Relaxed point defects in MgGeP2 (I-42d)

Each is one defect in a periodic cell, named by the atoms that it adds and removes. Nearby atoms may have rearranged, and its site needn't be the most stable one. Unless it was free, the lattice is the bulk crystal's, which may come from another functional.

Ga in place of one Ge atom (GaGe23Mg24P48, charge -1), relaxed in r2SCAN:
96
Lattice="-8.648 -8.648 -5.3072 -8.648 8.648 5.3072 -5.7653 5.7653 -10.6145" pbc="T T T"
P -12.791 -1.447 -14.582
Mg -14.444 -0.022 -13.258
P -12.955 -4.155 -11.942
P -18.739 1.607 -11.942
P -12.976 1.6 -11.942
Mg -11.542 -0.019 -10.59
Ge -20.174 2.881 -10.618
Ge -14.42 2.867 -10.613
Ge -8.646 2.887 -10.601
Mg -11.541 5.747 -10.607
Mg -5.77 5.763 -10.587
P -9.929 -4.322 -9.278
P -13.142 -1.423 -9.274
P -15.682 1.437 -9.273
P -9.918 1.439 -9.286
P -18.893 4.325 -9.311
P -13.151 4.306 -9.28
P -7.39 4.326 -9.269
P -15.688 7.202 -9.276
P -9.936 7.196 -9.307
Mg -11.552 -2.854 -7.96
Ge -14.379 0.001 -7.956
Ge -8.647 0.004 -7.951
Mg -17.301 2.878 -7.962
Ge -20.179 5.729 -7.954
Ge -14.415 5.756 -7.954
Mg -17.305 8.645 -7.951
Mg -11.529 8.641 -7.966
Mg -11.531 2.875 -7.943
Mg -5.738 2.903 -7.948
Ge -8.648 5.801 -7.947
P -10.088 -7.039 -6.62
P -15.85 -1.264 -6.638
P -10.08 -1.267 -6.615
P -12.979 1.286 -6.598
P -7.205 1.28 -6.637
P -15.86 4.491 -6.623
P -10.092 4.5 -6.638
P -18.741 7.029 -6.639
P -12.976 7.033 -6.632
P -7.224 7.04 -6.635
P -15.859 10.262 -6.63
Mg -8.646 -2.887 -5.3
Ge -11.532 0.004 -5.298
Ge -5.766 0.01 -5.303
Mg -14.419 2.889 -5.281
Mg -8.64 2.897 -5.287
Mg -2.906 2.892 -5.314
Ge -17.308 5.765 -5.303
Ge -11.525 5.767 -5.305
Ga -5.767 5.765 -5.301
Mg -14.419 8.644 -5.305
Mg -8.635 8.635 -5.318
P -10.271 -4.324 -3.994
P -12.806 -1.446 -3.98
P -7.032 -1.444 -3.981
P -16.04 1.439 -3.971
P -10.261 1.44 -3.973
P -4.506 1.439 -3.961
P -12.8 4.336 -3.969
P -7.044 4.305 -3.972
P -16.032 7.204 -3.976
P -10.257 7.202 -3.969
P -12.799 10.081 -3.991
Ge -11.531 -2.887 -2.655
Mg -14.418 -0.003 -2.652
Mg -8.644 -0.001 -2.652
Ge -11.527 2.889 -2.65
Ge -5.808 2.883 -2.652
Mg -8.628 5.736 -2.658
Ge -11.53 8.647 -2.652
Ge -5.772 -2.887 -2.644
Mg -2.888 0.003 -2.646
Ge -17.306 2.886 -2.645
Mg -14.418 5.769 -2.644
P -10.082 -1.619 -1.335
P -4.324 -1.62 -1.323
P -12.971 1.614 -1.331
P -7.212 1.592 -1.301
P -15.853 4.147 -1.321
P -4.333 4.144 -1.34
P -10.1 4.153 -1.307
P -12.975 7.382 -1.32
P -10.097 9.919 -1.318
Mg -11.521 -0.002 -0.014
Ge -14.414 2.873 0.008
Ge -8.652 2.874 0.006
Ge -2.902 2.881 -0.004
Mg -11.536 5.77 0.01
Mg -5.767 5.76 -0.015
Ge -8.647 8.644 -0.008
P -13.149 4.325 1.33
P -7.382 4.322 1.33
P -9.918 7.212 1.334
Ge -8.65 5.766 2.658
P -7.214 7.038 3.987

Ga in place of one Ge atom (GaGe23Mg24P48, atomic moments summing to 0.5 μB), relaxed in r2SCAN:
96
Lattice="-8.648 -8.648 -5.3072 -8.648 8.648 5.3072 -5.7653 5.7653 -10.6145" pbc="T T T"
P -12.792 -1.454 -14.585
Mg -14.433 -0.027 -13.26
P -12.938 -4.164 -11.942
P -18.741 1.607 -11.943
P -12.975 1.6 -11.945
Mg -11.533 -0.015 -10.598
Ge -20.176 2.884 -10.618
Ge -14.422 2.868 -10.616
Ge -8.642 2.886 -10.607
Mg -11.54 5.737 -10.608
Mg -5.767 5.76 -10.598
P -9.925 -4.325 -9.281
P -13.133 -1.423 -9.278
P -15.682 1.439 -9.276
P -9.915 1.442 -9.29
P -18.889 4.32 -9.309
P -13.15 4.302 -9.281
P -7.384 4.329 -9.27
P -15.682 7.197 -9.281
P -9.936 7.195 -9.306
Mg -11.547 -2.875 -7.965
Ge -14.39 -0.001 -7.963
Ge -8.646 0.005 -7.957
Mg -17.298 2.881 -7.96
Mg -5.743 2.894 -7.951
Ge -20.168 5.733 -7.956
Ge -14.414 5.753 -7.955
Mg -17.297 8.642 -7.958
Mg -11.532 8.638 -7.965
Mg -11.533 2.871 -7.948
Ge -8.65 5.792 -7.946
P -10.089 -7.043 -6.627
P -15.841 -1.272 -6.639
P -10.083 -1.269 -6.624
P -12.981 1.282 -6.608
P -7.203 1.281 -6.631
P -15.858 4.492 -6.623
P -10.092 4.494 -6.637
P -18.735 7.032 -6.637
P -12.973 7.029 -6.633
P -7.231 7.047 -6.63
P -15.855 10.259 -6.631
Mg -8.645 -2.893 -5.303
Ge -11.542 -0.004 -5.304
Ge -5.763 0.003 -5.308
Mg -14.421 2.886 -5.285
Mg -8.651 2.89 -5.284
Ge -17.303 5.765 -5.304
Ge -11.527 5.763 -5.305
Ga -5.757 5.756 -5.308
Mg -14.417 8.642 -5.308
Mg -8.643 8.643 -5.316
P -10.273 -4.328 -3.992
P -12.807 -1.449 -3.98
P -7.031 -1.442 -3.982
P -16.036 1.433 -3.975
P -10.265 1.431 -3.976
P -4.499 1.433 -3.969
P -12.798 4.327 -3.973
P -7.039 4.306 -3.973
P -16.027 7.204 -3.975
P -10.256 7.2 -3.973
P -12.795 10.082 -3.99
Ge -11.534 -2.888 -2.654
Mg -14.418 -0.005 -2.65
Mg -8.647 -0.006 -2.652
Mg -2.883 -0.005 -2.652
Ge -11.53 2.884 -2.65
Ge -5.798 2.871 -2.659
Mg -8.634 5.742 -2.655
Ge -11.528 8.647 -2.651
Ge -5.768 -2.889 -2.65
Ge -17.302 2.877 -2.649
Mg -14.413 5.764 -2.647
P -10.084 -1.622 -1.337
P -4.321 -1.621 -1.326
P -12.971 1.61 -1.329
P -7.206 1.588 -1.306
P -15.852 4.145 -1.324
P -10.095 4.147 -1.312
P -4.335 4.143 -1.341
P -12.971 7.377 -1.325
P -10.085 9.911 -1.325
Mg -11.521 -0.004 -0.012
Ge -14.413 2.871 0.007
Ge -8.647 2.871 0.003
Ge -2.898 2.872 -0.008
Mg -11.531 5.769 0.007
Mg -5.767 5.754 -0.007
Ge -8.643 8.638 -0.009
Mg -11.54 11.521 -0.012
P -13.144 4.322 1.326
P -7.381 4.318 1.329
P -9.911 7.206 1.329
Ge -8.648 5.763 2.657
P -7.212 7.034 3.984

Sb in place of one Ge atom (Ge11Mg12P24Sb, charge -1), relaxed in r2SCAN:
48
Lattice="2.8827 -8.648 -5.3072 2.8827 8.648 -5.3072 8.648 -2.8827 5.3072" pbc="T T T"
Mg 5.736 0.029 -10.53
Mg 5.827 -2.786 -7.988
Mg 5.832 2.766 -7.959
P 7.401 -1.143 -6.911
P 4.178 1.35 -6.691
P 4.332 -4.371 -6.62
Mg 8.596 -2.82 -5.5
Ge 5.788 -5.637 -5.307
Sb 5.457 -0.384 -5.329
Mg 8.633 2.678 -5.264
Ge 5.788 5.695 -5.32
Mg 2.919 -2.85 -5.114
P 4.62 -7.205 -4.06
P 10.196 -1.449 -4.089
P 12.752 -4.294 -3.976
P 7.039 -4.181 -3.992
P 6.919 1.288 -3.984
P 4.483 4.307 -3.982
P 4.159 -1.51 -3.336
Ge 6.027 -8.67 -2.868
Mg 8.675 -5.659 -2.685
Ge 11.437 -2.852 -2.69
Mg 8.614 -0.074 -2.698
Ge 5.758 2.856 -2.705
Ge 11.512 2.792 -2.616
Ge 5.721 -2.947 -2.497
Mg 2.665 0.094 -2.236
P 7.306 -7.352 -1.409
P 7.203 4.158 -1.403
P 10.122 -9.901 -1.334
P 7.296 -1.699 -1.304
P 10.006 1.557 -1.333
P 4.326 1.722 -1.285
P 4.342 -4.315 -1.231
P 10.145 -4.163 -1.25
P 1.288 -1.725 -1.161
Mg 5.852 0.032 -0.189
Ge 8.664 -8.645 -0.025
Mg 11.462 0.007 0.047
Ge 8.623 2.911 -0.03
Ge 8.679 -2.933 0.081
P 4.338 -1.476 1.083
P 7.38 -4.43 1.335
P 7.343 1.474 1.293
P 9.938 -7.278 1.375
P 9.916 -1.448 1.437
Mg 5.814 -2.886 2.592
Ge 8.64 0.082 2.665

Sb in place of one Ge atom (Ge23Mg24P48Sb, charge +1), relaxed in r2SCAN:
96
Lattice="-8.648 -8.648 -5.3072 -8.648 8.648 5.3072 -5.7653 5.7653 -10.6145" pbc="T T T"
P -12.793 -1.451 -14.615
Mg -14.379 0.043 -13.331
P -12.893 -4.242 -12.043
P -18.745 1.615 -11.957
P -12.972 1.612 -11.944
Mg -11.498 0.037 -10.632
Ge -14.412 2.878 -10.616
Ge -8.65 2.882 -10.628
Mg -11.547 5.739 -10.612
P -9.913 -4.322 -9.286
P -15.682 1.43 -9.295
P -9.909 1.456 -9.28
P -18.89 4.311 -9.314
P -13.154 4.311 -9.278
P -7.385 4.332 -9.305
P -15.687 7.197 -9.281
P -9.943 7.212 -9.309
P -13.061 -1.368 -9.18
Ge -8.647 0.001 -7.964
Mg -5.794 2.834 -8.026
Mg -17.288 2.882 -7.962
Mg -11.531 2.887 -7.958
Ge -8.694 5.749 -8.007
Ge -20.129 5.781 -8.01
Ge -14.416 5.76 -7.956
Mg -17.295 8.645 -7.961
Mg -11.545 8.648 -7.961
Mg -11.483 -2.916 -7.899
Ge -14.433 0.048 -7.906
P -7.281 7.121 -6.737
P -10.097 -7.033 -6.642
P -15.846 -1.267 -6.612
P -10.082 -1.253 -6.62
P -12.966 1.293 -6.608
P -7.202 1.267 -6.638
P -15.857 4.493 -6.63
P -10.082 4.498 -6.627
P -18.744 7.033 -6.629
P -12.972 7.029 -6.639
P -15.854 10.258 -6.633
Mg -8.642 -2.876 -5.306
Ge -11.535 0 -5.293
Ge -5.765 -0.007 -5.311
Mg -20.138 2.845 -5.282
Mg -8.684 2.838 -5.329
Mg -14.42 2.898 -5.284
Ge -17.294 5.765 -5.308
Ge -11.536 5.765 -5.309
Sb -5.765 5.76 -5.305
Mg -14.415 8.638 -5.316
Mg -8.692 8.678 -5.285
Ge -11.534 11.532 -5.327
P -10.275 -4.318 -3.999
P -12.8 -1.443 -3.976
P -7.03 -1.44 -3.979
P -16.033 1.441 -3.977
P -10.272 1.434 -3.965
P -4.502 1.441 -3.985
P -12.793 4.329 -3.973
P -16.03 7.206 -3.981
P -10.268 7.2 -3.978
P -12.786 10.077 -4.002
P -7.127 4.246 -3.876
Ge -11.53 -2.882 -2.655
Ge -5.764 -2.884 -2.657
Mg -14.417 0 -2.655
Mg -8.653 -0.013 -2.657
Mg -2.885 -0.007 -2.655
Ge -17.295 2.883 -2.651
Mg -14.414 5.767 -2.653
Ge -11.531 8.648 -2.651
Ge -5.756 2.828 -2.604
Ge -11.534 2.885 -2.646
Mg -8.697 5.796 -2.588
P -10.085 -1.625 -1.331
P -4.329 -1.615 -1.331
P -12.976 1.612 -1.332
P -7.227 1.589 -1.306
P -10.1 4.142 -1.307
P -4.339 4.146 -1.318
P -15.859 4.156 -1.329
P -12.97 7.378 -1.328
P -10.076 9.91 -1.338
Mg -11.518 0.003 -0.02
Ge -14.412 2.887 -0.013
Ge -8.656 2.877 0.015
Ge -2.885 2.877 -0.007
Mg -11.543 5.762 0.01
Mg -5.768 5.76 0.024
Ge -8.652 8.647 0.011
P -13.151 4.313 1.331
P -7.39 4.321 1.33
P -9.923 7.202 1.324
Ge -8.655 5.765 2.654
P -7.213 7.035 3.972
Mg -8.651 8.65 5.286

Sb in place of one Ge atom (Ge23Mg24P48Sb, atomic moments summing to 0.5 μB), relaxed in r2SCAN:
96
Lattice="-8.648 -8.648 -5.3072 -8.648 8.648 5.3072 -5.7653 5.7653 -10.6145" pbc="T T T"
P -12.761 -1.469 -14.623
Mg -14.375 0.015 -13.34
P -12.799 -4.255 -12.128
P -18.736 1.597 -11.978
P -12.966 1.598 -11.954
Ge -20.158 2.875 -10.655
Mg -11.509 -0.005 -10.645
Ge -14.411 2.851 -10.616
Ge -8.647 2.885 -10.622
Mg -11.543 5.687 -10.579
P -18.812 4.308 -9.407
P -9.923 -4.316 -9.276
P -15.688 1.424 -9.288
P -9.916 1.439 -9.302
P -13.156 4.266 -9.255
P -7.381 4.332 -9.299
P -15.691 7.177 -9.27
P -9.945 7.192 -9.337
P -13.082 -1.371 -9.21
Ge -20.064 5.737 -8.064
Ge -8.64 0.014 -7.968
Mg -17.29 2.883 -7.972
Mg -5.74 2.852 -8.041
Ge -14.413 5.737 -7.952
Ge -8.68 5.777 -8.003
Mg -17.292 8.647 -7.967
Mg -11.534 8.629 -7.987
Mg -11.522 -2.896 -7.917
Ge -14.401 0.039 -7.925
Mg -11.514 2.859 -7.936
P -7.292 7.153 -6.758
P -7.189 1.291 -6.656
P -18.72 7.022 -6.654
P -10.088 -7.04 -6.649
P -10.079 -1.252 -6.632
P -15.834 -1.249 -6.608
P -12.969 1.293 -6.584
P -15.859 4.483 -6.619
P -10.071 4.497 -6.634
P -12.962 7.016 -6.648
P -15.856 10.265 -6.642
Mg -8.641 -2.875 -5.327
Ge -17.296 0.006 -5.3
Ge -11.538 -0.013 -5.293
Ge -5.764 0.014 -5.314
Mg -8.682 2.833 -5.303
Mg -20.149 2.867 -5.305
Mg -14.417 2.895 -5.273
Sb -5.813 5.668 -5.304
Ge -17.296 5.764 -5.304
Ge -11.518 5.763 -5.307
Mg -14.412 8.632 -5.34
Mg -8.682 8.662 -5.297
P -10.261 -4.325 -4.025
P -12.803 -1.468 -3.986
P -7.025 -1.444 -4.001
P -16.034 1.443 -3.973
P -10.276 1.419 -3.964
P -4.521 1.469 -3.981
P -12.79 4.335 -3.976
P -16.026 7.212 -3.987
P -10.248 7.192 -3.962
P -12.776 10.059 -4.039
P -7.267 4.167 -3.725
Ge -11.515 -2.902 -2.675
Ge -5.768 -2.886 -2.662
Mg -14.417 -0.014 -2.668
Mg -8.634 -0.017 -2.67
Mg -2.898 0.014 -2.671
Ge -17.296 2.89 -2.652
Ge -11.533 2.886 -2.653
Mg -14.41 5.777 -2.66
Ge -11.527 8.649 -2.665
Ge -5.823 2.805 -2.569
Mg -8.727 5.786 -2.507
P -10.055 -1.649 -1.362
P -12.981 1.611 -1.356
P -4.32 -1.619 -1.344
P -4.345 4.117 -1.331
P -15.845 4.157 -1.338
P -12.974 7.394 -1.332
P -10.081 9.912 -1.336
P -7.229 1.525 -1.241
P -10.145 4.117 -1.249
Mg -11.474 0.009 -0.092
Mg -17.291 -0.002 -0.013
Ge -14.407 2.879 -0.02
Ge -8.66 2.853 0.031
Ge -2.884 2.868 -0.016
Mg -5.769 5.74 -0.002
Mg -11.565 5.778 0.026
P -13.153 4.315 1.328
P -7.391 4.316 1.329
P -9.927 7.213 1.322
Ge -8.657 5.768 2.644
P -7.209 7.028 3.967

Rh in place of one Ge atom (Ge11Mg12P24Rh, charge -1), loosely relaxed in r2SCAN:
48
Lattice="2.8827 -8.648 -5.3072 2.8827 8.648 -5.3072 8.648 -2.8827 5.3072" pbc="T T T"
Mg 5.777 -0.012 -10.585
Mg 5.758 -2.816 -7.908
Ge 8.638 0.002 -7.907
Mg 5.79 2.785 -7.872
P 4.316 -4.51 -6.658
P 7.082 -1.117 -6.558
P 4.42 1.105 -6.555
Ge 5.771 -5.787 -5.351
Mg 8.561 -2.816 -5.319
Ge 11.524 -0.023 -5.283
Mg 2.95 2.867 -5.348
Rh 5.766 0.022 -5.094
P 4.42 -1.564 -4.138
P 7.122 1.571 -4.081
P 4.521 -7.208 -3.982
P 7.021 -4.339 -4.007
P 12.783 -4.328 -3.974
P 10.235 -1.457 -3.975
P 4.481 4.367 -3.961
Mg 2.923 -0.034 -2.753
Mg 8.642 -5.773 -2.701
Ge 5.698 -2.902 -2.713
Mg 8.613 0.031 -2.716
Ge 5.814 2.915 -2.69
Ge 11.523 -2.894 -2.609
Mg 8.642 5.767 -2.62
P 7.182 -1.629 -1.385
P 4.342 1.613 -1.391
P 10.109 -9.92 -1.311
P 7.25 -7.369 -1.318
P 4.325 -4.169 -1.3
P 10.05 -4.186 -1.327
P 1.468 -1.606 -1.327
P 10.085 1.616 -1.334
P 7.175 4.189 -1.284
Mg 11.427 -5.881 -0.004
Mg 5.883 -5.691 0.004
Ge 2.898 -2.876 0.016
Ge 8.644 -2.866 -0.031
Mg 5.748 -0.016 -0.036
Ge 8.638 2.886 0.003
P 9.941 -1.43 1.279
P 7.364 1.417 1.301
P 9.915 -7.292 1.412
P 7.416 -4.275 1.362
P 4.162 -1.434 1.355
Ge 8.656 -0.017 2.622
Ge 8.664 -5.767 2.663

Rh in place of one Ge atom (Ge11Mg12P24Rh, charge +1), relaxed in r2SCAN:
48
Lattice="2.8827 -8.648 -5.3072 2.8827 8.648 -5.3072 8.648 -2.8827 5.3072" pbc="T T T"
Mg 5.728 -2.877 -7.948
P 4.319 -4.485 -6.607
P 7.183 -1.215 -6.608
P 4.359 1.196 -6.63
Ge 5.754 -5.752 -5.287
Mg 2.875 -2.881 -5.282
Mg 8.648 -2.91 -5.308
Rh 5.748 -0.021 -5.32
Ge 5.755 5.777 -5.299
P 4.482 -7.215 -3.991
P 7.047 -4.324 -3.961
P 12.807 -4.337 -4.021
P 10.263 -1.451 -4.003
P 4.575 -1.408 -3.983
P 6.93 1.393 -4.033
P 4.47 4.336 -3.986
Ge 5.771 -8.627 -2.669
Ge 11.529 -2.92 -2.682
Mg 8.634 -0.036 -2.691
Mg 2.916 -5.771 -2.641
Mg 8.66 -5.767 -2.63
Ge 5.806 -2.891 -2.611
Mg 2.887 0.025 -2.65
Ge 5.715 2.889 -2.642
P 1.45 -1.625 -1.351
P 10.06 1.602 -1.374
P 7.207 4.135 -1.362
P 10.099 -9.913 -1.344
P 7.205 -7.385 -1.313
P 4.319 -4.139 -1.308
P 10.102 -4.145 -1.306
P 7.219 -1.606 -1.296
P 4.312 1.623 -1.296
Ge 8.662 -8.661 -0.008
Mg 5.775 -5.776 -0.001
Ge 8.67 -2.871 0.02
Mg 5.76 0.004 0.02
Mg 11.522 0.013 -0.023
Ge 8.635 2.862 -0.009
P 7.39 -4.327 1.317
P 4.147 -1.449 1.343
P 9.941 -1.424 1.333
P 7.373 1.443 1.335
P 9.925 -7.234 1.351
Ge 8.646 -5.778 2.64
Mg 5.778 -2.885 2.644
Ge 8.658 0.015 2.655
Mg 8.65 -2.887 5.275

Rh in place of one Ge atom (Ge11Mg12P24Rh, charge +3), relaxed in r2SCAN:
48
Lattice="2.8827 -8.648 -5.3072 2.8827 8.648 -5.3072 8.648 -2.8827 5.3072" pbc="T T T"
Mg 5.711 -2.933 -8.069
P 7.221 -1.241 -6.786
P 4.27 1.185 -6.81
P 4.341 -4.426 -6.592
Rh 5.693 -0.071 -5.689
Mg 8.639 -3.009 -5.488
Ge 5.718 -5.701 -5.234
P 10.218 -1.54 -4.159
P 12.774 -4.382 -4.101
P 4.502 4.28 -4.076
P 4.477 -7.2 -3.993
P 7.058 -4.264 -3.982
P 6.436 0.733 -3.674
P 4.951 -0.852 -3.631
Ge 11.461 -2.989 -2.801
Ge 5.821 -8.59 -2.714
Mg 8.732 -0.133 -2.743
Mg 2.976 -5.737 -2.627
Mg 8.629 -5.731 -2.603
Ge 5.926 -2.837 -2.562
Ge 5.602 2.831 -2.641
Ge 11.53 2.855 -2.628
Mg 2.756 0.081 -2.538
P 7.215 4.026 -1.499
P 10.027 1.566 -1.427
P 10.126 -9.884 -1.347
P 7.188 -7.373 -1.27
P 4.354 -4.065 -1.337
P 10.099 -4.125 -1.276
P 1.431 -1.646 -1.305
P 7.301 -1.567 -1.225
P 4.255 1.625 -1.209
Mg 5.973 -5.55 -0.108
Mg 11.516 0.025 -0.1
Ge 8.598 2.807 -0.059
Ge 8.664 -8.682 -0.022
Mg 11.37 -5.87 -0.041
Ge 2.908 -2.842 0.022
Ge 8.737 -2.83 0.084
Mg 5.786 0.022 0.052
P 4.19 -1.441 1.346
P 9.891 -7.285 1.404
P 7.463 -4.267 1.388
P 9.985 -1.345 1.352
P 7.348 1.482 1.365
Mg 5.794 -2.864 2.674
Ge 8.658 0.075 2.667
Mg 8.631 -2.877 5.283

Rh in place of one Ge atom (Ge11Mg12P24Rh, charge -3, atomic moments summing to 1.2 μB), relaxed in r2SCAN:
48
Lattice="2.8827 -8.648 -5.3072 2.8827 8.648 -5.3072 8.648 -2.8827 5.3072" pbc="T T T"
Mg 5.776 -0.013 -10.552
Ge 8.658 -0.084 -7.952
Mg 5.78 -2.806 -7.946
Mg 5.749 2.768 -7.883
P 4.317 -4.484 -6.663
P 7.1 -1.149 -6.647
P 4.356 1.166 -6.583
Mg 8.512 -2.775 -5.375
Mg 2.962 2.85 -5.351
Ge 5.761 -5.77 -5.331
Ge 11.501 0.013 -5.296
Ge 5.796 5.733 -5.297
Rh 5.763 0.023 -5.184
Mg 8.682 2.845 -5.231
P 4.532 -7.214 -3.974
P 7.03 -4.324 -4.007
P 12.755 -4.298 -3.95
P 4.48 -1.526 -4.042
P 10.173 -1.413 -4.029
P 7.061 1.493 -3.964
P 4.488 4.347 -3.958
Mg 8.64 -5.766 -2.7
Ge 5.667 -2.934 -2.683
Mg 2.961 -0.047 -2.727
Mg 8.603 0.043 -2.678
Ge 5.848 2.921 -2.665
Ge 11.493 -2.792 -2.629
Ge 11.555 2.874 -2.636
Mg 8.649 5.764 -2.625
P 7.228 -7.367 -1.35
P 7.207 -1.676 -1.38
P 4.332 1.649 -1.371
P 10.104 -9.913 -1.3
P 4.322 -4.246 -1.276
P 10.067 -4.179 -1.341
P 1.469 -1.608 -1.307
P 10.104 1.617 -1.3
P 7.179 4.222 -1.247
Mg 5.781 -0.011 -0.108
Mg 11.504 -5.792 0.026
Ge 8.65 -2.898 -0.016
Ge 8.65 2.912 0.003
P 4.233 -1.453 1.27
P 9.948 -1.447 1.304
P 7.37 1.417 1.288
P 9.933 -7.249 1.366
P 7.394 -4.316 1.359
Ge 8.659 -0.016 2.629

Rh in place of one Ge atom (Ge11Mg12P24Rh, charge -2, atomic moments summing to 1.9 μB), relaxed in r2SCAN:
48
Lattice="2.8827 -8.648 -5.3072 2.8827 8.648 -5.3072 8.648 -2.8827 5.3072" pbc="T T T"
Mg 5.771 -0.004 -10.588
Mg 5.777 -2.831 -7.951
Ge 8.668 -0.063 -7.988
Mg 5.742 2.81 -7.918
P 7.191 -1.219 -6.669
P 4.318 -4.474 -6.639
P 4.31 1.226 -6.615
Ge 5.756 -5.754 -5.306
Mg 2.907 -2.851 -5.265
Mg 8.571 -2.83 -5.348
Rh 5.759 -0.011 -5.304
Ge 11.513 0.012 -5.308
Mg 2.915 2.866 -5.329
Ge 5.777 5.736 -5.304
Mg 8.623 2.801 -5.24
P 4.514 -7.213 -3.978
P 7.034 -4.32 -3.977
P 12.776 -4.301 -3.968
P 4.538 -1.453 -3.972
P 10.196 -1.413 -4.018
P 6.983 1.408 -3.955
P 4.486 4.334 -3.966
Mg 8.65 -5.763 -2.668
Ge 11.504 -2.811 -2.657
Mg 2.941 -0.028 -2.672
Mg 8.607 0.023 -2.66
Ge 5.811 2.899 -2.657
Ge 5.708 -2.92 -2.642
Ge 11.542 2.868 -2.647
P 7.211 -7.378 -1.351
P 10.096 -9.908 -1.32
P 4.318 -4.229 -1.282
P 10.095 -4.158 -1.331
P 7.222 -1.668 -1.341
P 1.451 -1.617 -1.315
P 10.089 1.615 -1.311
P 4.32 1.657 -1.337
P 7.197 4.197 -1.291
Mg 5.784 0 -0.094
Ge 8.659 -2.901 0.008
Ge 8.647 2.906 0.002
P 9.937 -7.218 1.336
P 7.379 -4.344 1.336
P 9.943 -1.451 1.338
P 4.216 -1.449 1.262
P 7.369 1.428 1.299
Ge 8.658 0.001 2.642
Mg 5.771 -2.882 2.652

Rh in place of one Ge atom (Ge11Mg12P24Rh, atomic moments summing to 0.6 μB), relaxed in r2SCAN:
48
Lattice="2.8827 -8.648 -5.3072 2.8827 8.648 -5.3072 8.648 -2.8827 5.3072" pbc="T T T"
Mg 5.735 -2.854 -7.941
Ge 8.634 0.013 -7.949
Mg 5.789 2.838 -7.912
P 4.312 -4.499 -6.639
P 7.122 -1.181 -6.602
P 4.381 1.155 -6.604
Ge 5.759 -5.771 -5.325
Mg 8.594 -2.855 -5.306
Ge 11.53 -0.016 -5.3
Mg 2.906 2.884 -5.344
Rh 5.755 0.002 -5.225
P 4.494 -1.503 -4.063
P 4.493 -7.208 -3.991
P 7.027 -4.335 -3.985
P 12.791 -4.332 -4.004
P 10.245 -1.449 -3.985
P 7.019 1.496 -4.049
P 4.471 4.353 -3.983
Mg 8.642 -5.773 -2.668
Ge 5.745 -2.904 -2.662
Ge 11.522 -2.909 -2.655
Mg 2.907 -0.002 -2.716
Mg 8.617 0.007 -2.703
Ge 5.764 2.917 -2.666
Mg 8.647 5.768 -2.641
P 4.325 1.623 -1.354
P 10.069 1.616 -1.355
P 10.099 -9.914 -1.329
P 7.218 -7.381 -1.317
P 4.317 -4.157 -1.296
P 10.07 -4.163 -1.324
P 1.458 -1.611 -1.347
P 7.192 -1.617 -1.348
P 7.183 4.176 -1.314
Mg 11.47 -5.821 0.003
Mg 5.821 -5.739 0.01
Ge 2.88 -2.868 0.009
Ge 8.648 -2.866 -0.013
Mg 0.004 -0.008 -0.007
Mg 5.747 -0.003 -0.016
Ge 8.629 2.879 -0.007
P 7.396 -4.299 1.336
P 4.15 -1.437 1.348
P 9.934 -1.426 1.299
P 7.362 1.431 1.312
P 9.917 -7.258 1.377
Ge 8.652 -5.768 2.646
Ge 8.65 -0.001 2.632

Rh in place of one Ge atom (Ge11Mg12P24Rh, charge +2, atomic moments summing to 0.6 μB), relaxed in r2SCAN:
48
Lattice="2.8827 -8.648 -5.3072 2.8827 8.648 -5.3072 8.648 -2.8827 5.3072" pbc="T T T"
Mg 5.724 -2.897 -7.939
P 4.312 -4.49 -6.601
P 7.183 -1.181 -6.604
P 4.342 1.183 -6.62
Ge 5.749 -5.759 -5.287
Mg 8.654 -2.937 -5.311
Rh 5.741 -0.026 -5.318
Ge 5.759 5.786 -5.292
P 6.908 1.41 -4.055
P 4.471 -7.216 -3.992
P 7.037 -4.328 -3.968
P 12.821 -4.33 -4.018
P 10.26 -1.452 -4.021
P 4.6 -1.42 -3.983
P 4.472 4.345 -3.986
Ge 5.787 -8.608 -2.677
Ge 11.52 -2.925 -2.694
Mg 2.875 0.023 -2.661
Mg 8.644 -0.038 -2.703
Mg 2.914 -5.77 -2.631
Mg 8.66 -5.763 -2.631
Ge 5.813 -2.915 -2.59
Ge 5.705 2.893 -2.63
P 1.457 -1.63 -1.359
P 10.051 1.618 -1.383
P 7.219 4.128 -1.36
P 10.103 -9.914 -1.345
P 7.211 -7.381 -1.305
P 4.313 -4.147 -1.293
P 10.1 -4.141 -1.308
P 7.217 -1.594 -1.305
P 4.311 1.613 -1.296
Ge 8.67 -8.665 -0.014
Mg 5.802 -5.764 0.001
Mg 11.499 -5.772 0.022
Ge 8.672 -2.864 0.013
Mg 5.761 -0.001 0.032
Mg 11.515 0.031 -0.026
Ge 8.636 2.856 0.008
P 7.396 -4.315 1.319
P 9.939 -1.416 1.322
P 7.369 1.444 1.342
P 9.922 -7.244 1.36
P 4.149 -1.449 1.354
Ge 8.65 -5.774 2.634
Mg 5.783 -2.886 2.648
Ge 8.659 0.014 2.655
Mg 8.66 -2.891 5.261

Ag in place of one Mg atom (AgGe12Mg11P24, charge -1), relaxed in r2SCAN:
48
Lattice="2.8827 -8.648 -5.3072 2.8827 8.648 -5.3072 8.648 -2.8827 5.3072" pbc="T T T"
Mg 5.758 -2.869 -7.984
P 4.329 -4.505 -6.641
P 7.203 -1.265 -6.637
P 4.316 1.265 -6.634
Ge 5.755 -5.78 -5.293
Mg 8.65 -2.872 -5.312
Ge 5.761 0.001 -5.309
Ag 2.885 8.641 -5.307
P 4.471 -7.233 -4.008
P 7.041 -4.318 -3.984
P 12.825 -4.307 -3.999
P 4.482 -1.434 -3.976
P 10.268 -1.44 -3.985
P 7.042 1.441 -3.98
P 4.488 4.318 -3.99
Ge 5.754 -8.64 -2.677
Mg 2.882 -5.795 -2.689
Mg 8.643 -5.769 -2.654
Ge 5.758 -2.888 -2.663
Ge 11.541 -2.903 -2.672
Mg 8.658 -0.002 -2.654
Ge 5.763 2.883 -2.659
Mg 2.851 -0.001 -2.633
P 10.111 -9.944 -1.309
P 7.204 -7.391 -1.334
P 4.315 -4.161 -1.34
P 10.084 -4.151 -1.327
P 1.42 -1.596 -1.306
P 7.199 -1.615 -1.329
P 4.323 1.616 -1.328
P 10.083 1.628 -1.326
P 7.203 4.153 -1.327
Ge 8.665 -8.659 -0.025
Mg 5.767 -5.77 -0.015
Mg 11.531 -5.773 -0.007
Ge 2.868 -2.881 -0.022
Ge 8.642 -2.886 0.001
Mg 5.754 -0.005 0.007
Mg 11.518 0.001 -0.009
Ge 8.65 2.901 0.018
P 9.919 -7.209 1.323
P 7.374 -4.333 1.321
P 4.15 -1.458 1.33
P 9.913 -1.436 1.324
P 7.369 1.441 1.323
Ge 8.666 -5.758 2.658
Mg 5.786 -2.88 2.668
Ge 8.627 -0.014 2.662
